Relaxed structures: R-3m RbSmSe2(10-14) on P4mm BaTiO3(100)

2 cells of RbSmSe2(10-14) on 5 of BaTiO3(100), with [1-210] along [02-1]; the film is strained by +4.0% and −3.6% in the plane and +0.2% along its normal. The learned potential PET-MAD placed the film on the substrate, for up to three pairs of terminations. DFT then relaxed up to 6 Å on each side of the interface, with the rest of the substrate held and the rest of the film rigid, and the same atoms of each slab alone.

The interface (25 Ba, 75 O, 12 Rb, 24 Se, 12 Sm and 25 Ti atoms), relaxed in r2SCAN+rVV10:
173
Lattice="-7.9523 4.0379 0 -3.9762 -8.0758 0 0 0 50.4" pbc="T T F"
O -5.971 -6.108 7.028
O -9.947 -2.07 7.028
O -5.971 -2.07 7.028
O -1.995 -2.07 7.028
O -5.971 1.968 7.028
Ba -3.967 -8.055 7.073
Ba -7.943 -4.018 7.073
Ba -3.967 -4.018 7.073
Ba -7.943 0.02 7.073
Ba -3.966 0.02 7.073
O -3.985 -6.096 8.939
Ti -5.949 -6.001 8.921
O -9.943 -4.107 8.931
O -5.966 -4.107 8.931
O -7.961 -2.058 8.939
O -3.985 -2.058 8.939
Ti -9.925 -1.964 8.921
Ti -5.949 -1.964 8.921
Ti -1.972 -1.964 8.921
O -9.943 -0.069 8.931
O -5.966 -0.069 8.931
O -1.99 -0.069 8.931
O -7.961 1.98 8.939
O -3.985 1.98 8.939
Ti -5.949 2.074 8.921
Ba -3.973 -8.062 10.978
O -5.966 -6.103 10.968
Ba -7.949 -4.024 10.978
Ba -3.973 -4.024 10.978
O -9.943 -2.065 10.968
O -5.966 -2.065 10.968
O -1.99 -2.065 10.968
Ba -7.949 0.014 10.978
Ba -3.973 0.014 10.978
O -5.966 1.973 10.968
O -3.976 -6.101 12.939
Ti -5.964 -5.989 12.939
O -9.94 -4.123 12.939
O -5.964 -4.123 12.939
O -7.952 -2.064 12.939
O -3.976 -2.063 12.939
Ti -9.94 -1.951 12.939
Ti -5.964 -1.951 12.939
Ti -1.988 -1.951 12.939
O -9.94 -0.085 12.939
O -5.964 -0.085 12.939
O -1.988 -0.085 12.939
O -7.952 1.974 12.939
O -3.976 1.974 12.939
Ti -5.964 2.087 12.939
Ba -3.976 -8.063 14.927
O -5.964 -6.101 14.927
Ba -7.952 -4.025 14.927
Ba -3.976 -4.025 14.927
O -9.94 -2.064 14.927
O -5.964 -2.063 14.927
O -1.988 -2.063 14.927
Ba -7.952 0.013 14.927
Ba -3.976 0.013 14.927
O -5.964 1.974 14.927
O -3.976 -6.101 16.915
Ti -5.964 -5.989 16.915
O -9.94 -4.123 16.915
O -5.964 -4.123 16.915
O -7.952 -2.064 16.915
O -3.976 -2.063 16.915
Ti -9.94 -1.951 16.915
Ti -5.964 -1.951 16.915
Ti -1.988 -1.951 16.915
O -9.94 -0.085 16.915
O -5.964 -0.085 16.915
O -1.988 -0.085 16.915
O -7.952 1.974 16.915
O -3.976 1.974 16.915
Ti -5.964 2.087 16.915
Ba -3.976 -8.063 18.903
O -5.964 -6.101 18.903
Ba -7.952 -4.025 18.903
Ba -3.976 -4.025 18.903
O -9.94 -2.064 18.903
O -5.964 -2.063 18.903
O -1.988 -2.063 18.903
Ba -7.952 0.013 18.903
Ba -3.976 0.013 18.903
O -5.964 1.974 18.903
Ti -6 -6.012 20.844
Ti -9.987 -1.937 20.83
O -3.955 -6.128 20.901
O -5.948 -4.177 20.885
O -9.915 -4.127 20.877
O -3.933 -2.06 20.887
O -7.947 -2.049 20.871
Ti -2.06 -1.959 20.916
Ti -6.031 -1.9 20.942
O -9.945 -0.089 20.879
O -5.95 -0.05 20.909
O -1.959 -0.105 20.901
O -7.89 1.975 20.936
O -3.93 1.956 20.894
Ti -5.994 2.109 20.878
O -9.928 -2.081 22.801
O -5.975 -2.081 22.797
O -5.973 -6.175 22.939
Ba -7.868 -3.979 22.889
Ba -4.071 -4.021 22.892
O -2.009 -2.093 22.93
Ba -3.968 -0.022 22.913
Ba -7.962 0.102 22.956
O -5.858 2.074 22.956
Ba -8 3.919 23.011
Ti -9.989 -1.985 24.596
O -5.925 -0.024 24.628
O -3.909 -6.191 24.787
Ti -5.885 -6.039 24.794
O -9.744 -4.006 24.807
O -7.97 -1.975 24.813
O -9.98 -0.13 24.755
O -4.165 -2.096 24.915
Ti -5.742 2.232 24.858
O -5.987 -4.307 24.955
Ti -2.374 -2.163 24.982
Ti -6.153 -1.692 25.036
O -2.078 -0.365 25.112
O -3.809 1.651 25.15
O -7.47 2.007 25.369
Sm -3.569 0.137 27.143
Se -2.458 -2.645 27.504
Se -6.306 -0.935 27.481
Sm -7.675 2.146 27.635
Rb -9.477 -2.021 27.731
Se -4.759 -7.237 27.821
Se -8.841 -5.336 27.802
Rb -5.5 -4.067 27.759
Se -3.71 -0.041 30.359
Se -7.715 1.944 30.552
Sm -8.827 -5.457 30.742
Sm -4.901 -7.417 30.752
Rb -2.877 -3.352 30.789
Rb -6.798 -1.358 30.8
Se -5.988 -4.673 31.001
Se -9.948 -2.663 30.98
Se -4.886 -7.526 33.675
Se -8.862 -5.507 33.675
Sm -6.038 -4.756 33.898
Sm -10.014 -2.737 33.898
Rb -4.048 -0.72 33.899
Rb -8.025 1.299 33.899
Se -3.212 -4.008 34.122
Se -7.189 -1.989 34.122
Se -6.034 -4.811 36.829
Se -10.01 -2.792 36.829
Sm -3.21 -4.059 37.053
Sm -7.186 -2.04 37.053
Rb -1.22 -0.024 37.053
Rb -5.197 1.995 37.053
Se -4.361 -1.292 37.276
Se -8.337 0.727 37.276
Se -3.262 -4.135 39.921
Se -7.238 -2.116 39.921
Rb -6.376 -5.43 40.175
Rb -10.352 -3.411 40.175
Sm -4.42 -1.459 40.152
Sm -8.396 0.56 40.152
Se -1.561 -0.728 40.272
Se -5.538 1.291 40.272
Se -4.403 -1.428 43.01
Sm -1.539 -0.686 43.003
Se -8.379 0.591 43.01
Sm -5.516 1.333 43.003
Se -6.731 -6.213 43.485
Rb -3.569 -4.796 43.479
Se -10.707 -4.194 43.485
Rb -7.545 -2.778 43.479

The strained slab of R-3m RbSmSe2(10-14) alone (12 Rb, 24 Se and 12 Sm atoms), relaxed in r2SCAN+rVV10:
48
Lattice="-7.9523 4.0379 0 -3.9762 -8.0758 0 0 0 30.24" pbc="T T F"
Rb -5.7 -4.123 7.042
Se -2.561 -2.761 7.047
Rb -9.676 -2.105 7.037
Se -6.537 -0.742 7.047
Se -4.845 -7.459 7.474
Se -8.821 -5.44 7.474
Sm -3.746 -0.157 7.489
Sm -7.723 1.862 7.49
Se -3.728 -0.111 10.275
Se -7.704 1.908 10.275
Sm -4.83 -7.422 10.386
Sm -8.806 -5.403 10.386
Rb -2.873 -3.446 10.391
Rb -6.849 -1.427 10.393
Se -5.968 -4.711 10.604
Se -9.944 -2.692 10.604
Se -4.882 -7.574 13.32
Se -8.858 -5.555 13.32
Sm -6.035 -4.803 13.544
Sm -10.011 -2.785 13.544
Rb -4.045 -0.768 13.544
Rb -8.021 1.251 13.544
Se -3.209 -4.055 13.767
Se -7.185 -2.036 13.767
Se -6.03 -4.858 16.474
Se -10.006 -2.839 16.474
Sm -3.206 -4.107 16.698
Sm -7.183 -2.088 16.698
Rb -1.217 -0.071 16.698
Rb -5.193 1.948 16.698
Se -4.357 -1.34 16.922
Se -8.333 0.679 16.922
Se -3.258 -4.183 19.566
Se -7.234 -2.164 19.566
Rb -6.372 -5.477 19.821
Rb -10.348 -3.459 19.821
Sm -4.417 -1.506 19.798
Sm -8.393 0.513 19.798
Se -1.558 -0.775 19.917
Se -5.534 1.244 19.917
Sm -1.536 -0.733 22.648
Sm -5.512 1.286 22.648
Se -4.399 -1.475 22.656
Se -8.375 0.544 22.656
Se -6.727 -6.261 23.131
Rb -3.566 -4.844 23.125
Se -10.703 -4.242 23.131
Rb -7.542 -2.825 23.125

The interface (25 Ba, 75 O, 12 Rb, 24 Se, 12 Sm and 25 Ti atoms), relaxed in r2SCAN+rVV10:
173
Lattice="-7.9523 4.0379 0 -3.9762 -8.0758 0 0 0 50.4" pbc="T T F"
O -3.88 -6.147 6.694
O -9.894 -4.188 6.716
O -5.917 -4.189 6.716
O -7.856 -2.109 6.694
O -3.88 -2.109 6.694
O -9.893 -0.151 6.716
O -5.917 -0.151 6.716
O -1.941 -0.151 6.716
O -7.856 1.929 6.694
O -3.88 1.929 6.694
Ti -6.04 -5.98 6.827
Ti -10.016 -1.942 6.827
Ti -6.04 -1.942 6.827
Ti -2.064 -1.942 6.827
Ti -6.04 2.096 6.827
Ba -7.971 -4.029 8.627
Ba -3.995 -4.029 8.627
Ba -7.971 0.009 8.627
Ba -3.995 0.009 8.627
Ba -0.019 0.009 8.627
O -5.942 -6.109 8.707
O -9.918 -2.072 8.707
O -5.942 -2.072 8.707
O -1.966 -2.072 8.707
O -5.942 1.966 8.707
O -3.928 -6.114 10.694
Ti -6.033 -5.975 10.712
O -9.921 -4.141 10.697
O -5.945 -4.141 10.697
O -7.904 -2.076 10.694
O -3.928 -2.076 10.694
Ti -10.009 -1.937 10.712
Ti -6.033 -1.937 10.712
Ti -2.057 -1.937 10.712
O -9.921 -0.103 10.697
O -5.945 -0.103 10.697
O -1.969 -0.103 10.697
O -7.904 1.962 10.694
O -3.928 1.962 10.694
Ti -6.033 2.101 10.712
Ba -3.976 -8.063 12.68
O -5.964 -6.101 12.68
Ba -7.952 -4.025 12.68
Ba -3.976 -4.025 12.68
O -9.94 -2.064 12.68
O -5.964 -2.063 12.68
O -1.988 -2.063 12.68
Ba -7.952 0.013 12.68
Ba -3.976 0.013 12.68
O -5.964 1.974 12.68
O -3.976 -6.101 14.668
Ti -5.964 -5.989 14.668
O -9.94 -4.123 14.668
O -5.964 -4.123 14.668
O -7.952 -2.064 14.668
O -3.976 -2.063 14.668
Ti -9.94 -1.951 14.668
Ti -5.964 -1.951 14.668
Ti -1.988 -1.951 14.668
O -9.94 -0.085 14.668
O -5.964 -0.085 14.668
O -1.988 -0.085 14.668
O -7.952 1.974 14.668
O -3.976 1.974 14.668
Ti -5.964 2.087 14.668
Ba -3.976 -8.063 16.656
O -5.964 -6.101 16.656
Ba -7.952 -4.025 16.656
Ba -3.976 -4.025 16.656
O -9.94 -2.064 16.656
O -5.964 -2.063 16.656
O -1.988 -2.063 16.656
Ba -7.952 0.013 16.656
Ba -3.976 0.013 16.656
O -5.964 1.974 16.656
O -3.976 -6.101 18.644
Ti -5.964 -5.989 18.644
O -9.94 -4.123 18.644
O -5.964 -4.123 18.644
O -7.952 -2.064 18.644
O -3.976 -2.063 18.644
Ti -9.94 -1.951 18.644
Ti -5.964 -1.951 18.644
Ti -1.988 -1.951 18.644
O -9.94 -0.085 18.644
O -5.964 -0.085 18.644
O -1.988 -0.085 18.644
O -7.952 1.974 18.644
O -3.976 1.974 18.644
Ti -5.964 2.087 18.644
O -5.951 -6.123 20.602
Ba -4.015 -4.057 20.619
Ba -11.885 -3.992 20.628
Ba -7.963 -4.024 20.625
O -5.939 -2.064 20.609
O -9.933 -2.037 20.616
Ba -7.926 -0.039 20.622
Ba -4.005 0.047 20.625
O -5.99 1.969 20.611
O -1.986 -2.061 20.655
Ti -1.986 -2.001 22.465
O -3.951 -6.075 22.61
O -5.96 -4.085 22.634
O -5.958 -0.075 22.618
O -3.956 1.989 22.634
Ti -5.954 -5.965 22.694
O -9.944 -4.113 22.679
O -7.954 -2.054 22.65
Ti -9.984 -1.959 22.732
Ti -6.025 -1.955 22.71
O -1.969 -0.138 22.729
O -8.003 1.957 22.743
Ti -5.96 2.034 22.701
O -3.891 -2.075 22.759
O -9.936 -0.002 22.758
O -5.888 -6.037 24.517
O -6.005 -2.06 24.549
O -5.91 1.885 24.518
Ba -7.998 -4.072 24.555
Ba -4.003 -3.922 24.649
O -9.969 -2.068 24.574
Ba -3.909 0.003 24.592
Ba -7.951 4.011 24.61
Ba -7.987 0.018 24.67
O -1.933 -2.021 25.519
Sm -1.812 -1.772 27.652
Se -2.969 1.001 27.706
Se -6.858 3.005 27.715
Rb -3.725 -5.83 27.944
Se -4.688 -2.451 28.093
Se -8.524 -0.478 28.104
Rb -7.73 -3.745 28.157
Sm -5.713 0.39 28.236
Se -1.752 -1.731 30.861
Se -5.71 0.329 30.986
Rb -6.547 -6.494 31.09
Rb -10.592 -4.436 31.102
Sm -4.536 -2.452 31.067
Sm -8.617 -0.368 31.084
Se -3.473 -5.186 31.289
Se -7.439 -3.134 31.34
Se -4.562 -2.33 34.015
Se -8.539 -0.311 34.015
Sm -3.41 -5.1 34.238
Sm -7.386 -3.081 34.238
Rb -1.423 -1.06 34.239
Rb -5.399 0.959 34.239
Se -6.236 -5.849 34.462
Se -10.212 -3.83 34.462
Se -3.414 -5.046 37.169
Se -7.391 -3.027 37.169
Sm -6.238 -5.797 37.392
Sm -10.214 -3.778 37.392
Rb -4.251 -1.757 37.393
Rb -8.228 0.262 37.393
Se -1.111 -0.488 37.616
Se -5.087 1.531 37.616
Se -6.186 -5.721 40.26
Se -10.162 -3.702 40.26
Rb -3.072 -4.426 40.515
Rb -7.049 -2.407 40.515
Sm -1.052 -0.322 40.492
Sm -5.028 1.697 40.492
Se -3.911 -1.053 40.612
Se -7.887 0.966 40.612
Sm -3.932 -1.095 43.343
Se -1.069 -0.353 43.35
Sm -7.909 0.924 43.343
Se -5.045 1.666 43.35
Rb -5.879 -5.06 43.819
Se -2.717 -3.643 43.825
Rb -9.855 -3.041 43.819
Se -6.693 -1.624 43.825
